Relaxed structures: C2/m Lu2Si2O7(010) on R-3 ZnPtF6(12-32)

2 cells of Lu2Si2O7(010) on 1 of ZnPtF6(12-32), with [101] along [2-201]; the film is strained by +2.5% and −3.6% in the plane and +0.5% along its normal. The learned potential PET-MAD placed the film on the substrate, for up to three pairs of terminations. DFT then relaxed up to 6 Å on each side of the interface, with the rest of the substrate held and the rest of the film rigid, and the same atoms of each slab alone.

The interface (72 F, 20 Lu, 70 O, 12 Pt, 20 Si and 12 Zn atoms), relaxed in r2SCAN+rVV10:
206
Lattice="7.2705 0 0 2.5745 8.372 0 0 0 56" pbc="T T F"
F 2.331 7.39 7.408
F 2.736 4.718 7.464
F 7.511 5.755 8.081
Pt 2.107 6.01 8.675
F 6.152 8.159 8.839
Zn 5.889 6.264 9.038
F 3.193 2.418 9.063
F 3.979 6.233 9.266
F 1.095 0.754 9.534
F 8.678 7.393 9.947
F 1.829 4.603 10.052
Pt 2.902 0.978 10.245
Zn 6.599 0.844 10.406
F 6.859 2.808 10.543
F 6.596 5.555 10.667
F 4.714 1.176 10.934
F 4.438 3.971 11.084
F 5.226 7.774 11.464
F 2.221 2.171 11.604
Zn 2.564 4.138 11.835
Pt 6.207 4.087 11.884
F 7.309 0.449 12.195
F 2.948 6.084 12.152
F 7.986 4.261 12.649
F 7.715 7.165 12.66
F 5.839 2.632 13.109
F 5.538 5.394 13.152
Zn 5.843 7.381 13.38
Pt 9.496 7.365 13.429
F 3.641 0.949 13.704
F 3.278 3.695 13.694
F 1.143 2.036 14.206
F 4.006 7.583 14.169
F 6.203 0.299 14.671
F 1.871 5.924 14.681
Pt 2.928 2.256 14.966
Zn 6.563 2.256 14.966
F 6.923 4.215 15.261
F 6.56 6.961 15.251
F 4.713 2.477 15.726
F 4.425 5.302 15.763
F 2.578 0.818 16.239
F 2.215 3.564 16.229
Zn 2.575 5.522 16.524
Pt 6.21 5.522 16.524
F 7.267 1.855 16.808
F 2.934 7.48 16.819
F 5.132 0.195 17.321
F 7.995 5.743 17.284
F 5.86 4.083 17.796
F 5.496 6.83 17.786
Zn 3.282 0.416 18.081
Pt 6.917 0.416 18.081
F 3.641 2.374 18.376
F 3.278 5.12 18.366
F 1.431 0.636 18.841
F 1.143 3.461 18.878
F 6.203 1.724 19.343
F 9.141 7.349 19.354
Pt 2.928 3.681 19.638
Zn 6.563 3.681 19.638
F 3.985 0.014 19.923
F 6.923 5.639 19.933
F 4.713 3.902 20.399
F 4.425 6.727 20.435
F 2.578 2.243 20.911
F 2.215 4.989 20.901
Zn 2.583 6.936 21.217
Pt 6.216 6.947 21.186
F 7.194 3.214 21.474
F 0.391 0.5 21.577
F 7.986 7.139 21.96
F 5.147 1.498 22.185
F 5.891 5.535 22.475
F 5.558 8.246 22.486
Zn 3.278 1.809 22.745
Pt 6.958 1.814 22.824
F 3.674 3.726 22.907
F 3.233 6.516 23.042
F 1.482 2.121 23.508
F 8.439 4.804 23.602
F 6.229 3.155 24.02
F 6.797 0.484 24.214
Pt 3.008 4.966 24.245
Zn 6.624 5.066 24.286
F 4.553 8.304 24.917
F 4.79 5.146 24.955
F 7.009 6.634 25.331
F 4.518 1.135 25.436
F 2.867 3.43 25.363
F 2.416 6.225 25.604
Zn 0.602 0.8 26.075
Pt 6.028 8.089 26.254
F 6.741 2.243 26.403
F 4.961 6.659 26.997
F 2.716 1.315 27.058
Lu 4.932 2.171 27.565
O 7.327 8.179 27.697
O 5.402 4.134 27.821
Lu 2.935 6.143 27.763
O 3.177 8.356 27.792
O 2.126 4.263 27.94
O 6.555 6.066 29.149
Si 0.378 0.783 29.216
O 6.1 1.31 29.21
Si 5.464 4.891 29.226
Si 7.363 7.429 29.22
O 1.168 2.174 29.255
O 3.707 2.613 29.317
Si 2.253 3.361 29.252
O 8.888 6.912 29.302
O 4.049 5.658 29.467
O 5.849 3.992 30.539
O 3.454 8.311 30.534
O 6.792 8.302 30.472
O 1.953 4.2 30.64
Lu 4.999 2.014 30.922
Lu 2.693 6.219 31.019
Lu 7.497 4.084 31.93
Lu 5.14 8.298 31.914
O 3.354 1.917 32.298
O 6.69 2.073 32.285
O 8.246 6.122 32.289
O 4.372 6.297 32.309
O 1.368 0.686 33.627
Si 7.109 1.239 33.626
Si 2.942 2.777 33.626
O 1.41 3.321 33.625
O 3.846 4.104 33.626
O 6.291 4.872 33.627
Si 4.761 5.425 33.626
Si 7.865 6.963 33.626
O 6.332 7.506 33.625
O 8.769 8.29 33.626
O 3.36 1.964 34.981
O 6.691 2.054 34.979
O 8.283 6.15 34.981
O 4.343 6.24 34.979
Lu 7.488 4.1 35.3
Lu 5.14 8.287 35.3
Lu 5.025 2.007 36.34
Lu 2.677 6.193 36.34
O 1.879 4.148 36.662
O 5.824 4.052 36.664
O 3.477 8.238 36.664
O 6.802 8.334 36.662
Si 0.481 0.684 38.015
O 6.219 1.227 38.014
O 1.385 2.011 38.015
O 3.829 2.779 38.015
Si 2.3 3.332 38.014
Si 5.403 4.87 38.015
O 3.871 5.413 38.014
O 6.308 6.197 38.015
O 8.752 6.965 38.015
Si 7.222 7.518 38.014
O 1.881 4.147 39.368
O 5.822 4.057 39.369
O 3.474 8.243 39.369
O 6.804 8.333 39.368
Lu 5.026 2.007 39.688
Lu 2.678 6.193 39.688
Lu 7.486 4.1 40.729
Lu 5.138 8.286 40.729
O 3.363 1.959 41.053
O 6.688 2.055 41.051
O 8.286 6.145 41.053
O 4.34 6.241 41.051
O 1.368 0.686 42.404
Si 7.109 1.239 42.403
Si 2.942 2.777 42.404
O 1.41 3.321 42.402
O 3.846 4.104 42.403
O 6.291 4.872 42.404
Si 4.761 5.425 42.403
Si 7.865 6.963 42.404
O 6.332 7.506 42.402
O 8.769 8.29 42.403
O 3.337 1.941 43.742
O 6.714 2.076 43.741
O 8.259 6.127 43.742
O 4.366 6.262 43.741
Lu 7.486 4.1 44.156
Lu 5.138 8.286 44.156
Lu 5.025 2.007 45.074
Lu 2.677 6.193 45.074
O 5.811 4.034 45.54
O 1.891 4.166 45.537
O 3.463 8.22 45.54
O 6.814 8.352 45.537
O 6.264 1.351 46.762
O 3.785 2.663 46.766
O 3.916 5.537 46.762
O 8.708 6.848 46.766
Si 0.497 0.686 46.911
O 1.391 2.007 46.854
Si 2.283 3.331 46.91
Si 5.42 4.872 46.911
O 6.313 6.193 46.854
Si 7.205 7.517 46.91
Lu 5.027 2.01 48.287
O 2.125 4.141 48.284
O 5.573 4.064 48.289
Lu 2.679 6.196 48.287
O 3.225 8.251 48.289
O 7.047 8.327 48.284

The strained slab of C2/m Lu2Si2O7(010) alone (20 Lu, 70 O and 20 Si atoms), relaxed in r2SCAN+rVV10:
110
Lattice="7.2705 0 0 2.5745 8.372 0 0 0 33.6" pbc="T T F"
Lu 5.132 1.983 6.589
O 5.689 4.012 6.585
O 2.345 4.175 6.586
Lu 2.901 6.204 6.588
O 3.411 8.247 6.578
O 7.197 8.311 6.578
Si 0.647 0.699 7.947
O 1.475 2.068 7.94
O 6.559 6.118 7.941
Si 7.386 7.487 7.948
Si 2.438 3.342 7.96
Si 5.596 4.844 7.959
O 6.393 1.324 8.08
O 3.915 2.621 8.12
O 4.119 5.566 8.119
O 8.912 6.862 8.08
O 5.976 3.997 9.322
O 2.058 4.19 9.322
O 3.639 8.243 9.315
O 6.97 8.316 9.315
Lu 5.192 1.98 9.771
Lu 2.843 6.206 9.771
Lu 7.652 4.094 10.697
Lu 5.304 8.28 10.7
O 3.512 1.917 11.082
O 6.875 2.079 11.077
O 8.433 6.108 11.08
O 4.525 6.271 11.079
O 1.534 0.681 12.412
Si 7.275 1.234 12.411
Si 3.108 2.771 12.411
O 1.575 3.315 12.41
O 4.012 4.098 12.411
O 6.456 4.867 12.412
Si 4.927 5.42 12.411
Si 8.031 6.957 12.411
O 6.498 7.501 12.41
O 8.935 8.284 12.411
O 3.526 1.958 13.766
O 6.857 2.049 13.764
O 8.449 6.144 13.766
O 4.509 6.235 13.764
Lu 7.654 4.095 14.085
Lu 5.306 8.281 14.085
Lu 5.191 2.002 15.125
Lu 2.843 6.188 15.125
O 5.99 4.046 15.449
O 2.045 4.143 15.447
O 3.643 8.232 15.449
O 6.968 8.329 15.447
Si 0.647 0.678 16.8
O 6.385 1.222 16.799
O 1.551 2.005 16.8
O 3.995 2.774 16.8
Si 2.466 3.327 16.799
Si 5.569 4.864 16.8
O 4.037 5.408 16.799
O 6.474 6.191 16.8
O 8.918 6.96 16.8
Si 7.388 7.513 16.799
O 2.047 4.142 18.153
O 5.988 4.051 18.154
O 3.64 8.237 18.154
O 6.97 8.328 18.153
Lu 5.192 2.002 18.473
Lu 2.844 6.188 18.473
Lu 7.652 4.095 19.514
Lu 5.304 8.281 19.514
O 3.529 1.953 19.838
O 6.854 2.05 19.836
O 8.452 6.139 19.838
O 4.506 6.236 19.836
O 1.534 0.681 21.189
Si 7.275 1.234 21.188
Si 3.108 2.771 21.189
O 1.575 3.315 21.187
O 4.012 4.098 21.188
O 6.456 4.867 21.189
Si 4.927 5.42 21.188
Si 8.031 6.957 21.189
O 6.498 7.501 21.187
O 8.935 8.284 21.188
O 3.502 1.935 22.527
O 6.88 2.07 22.526
O 8.425 6.121 22.527
O 4.532 6.256 22.526
Lu 7.652 4.095 22.941
Lu 5.304 8.281 22.941
Lu 5.191 2.002 23.859
Lu 2.843 6.188 23.859
O 5.977 4.028 24.325
O 2.057 4.161 24.322
O 3.629 8.214 24.325
O 6.98 8.347 24.322
O 6.43 1.345 25.547
O 4.082 5.531 25.547
O 1.557 2.002 25.639
O 3.951 2.657 25.551
O 6.479 6.188 25.639
O 8.874 6.843 25.551
Si 0.663 0.68 25.696
Si 2.449 3.325 25.694
Si 5.586 4.866 25.696
Si 7.371 7.511 25.694
Lu 5.193 2.004 27.072
O 2.291 4.136 27.069
O 5.739 4.059 27.074
Lu 2.845 6.19 27.072
O 3.391 8.245 27.074
O 7.213 8.322 27.069
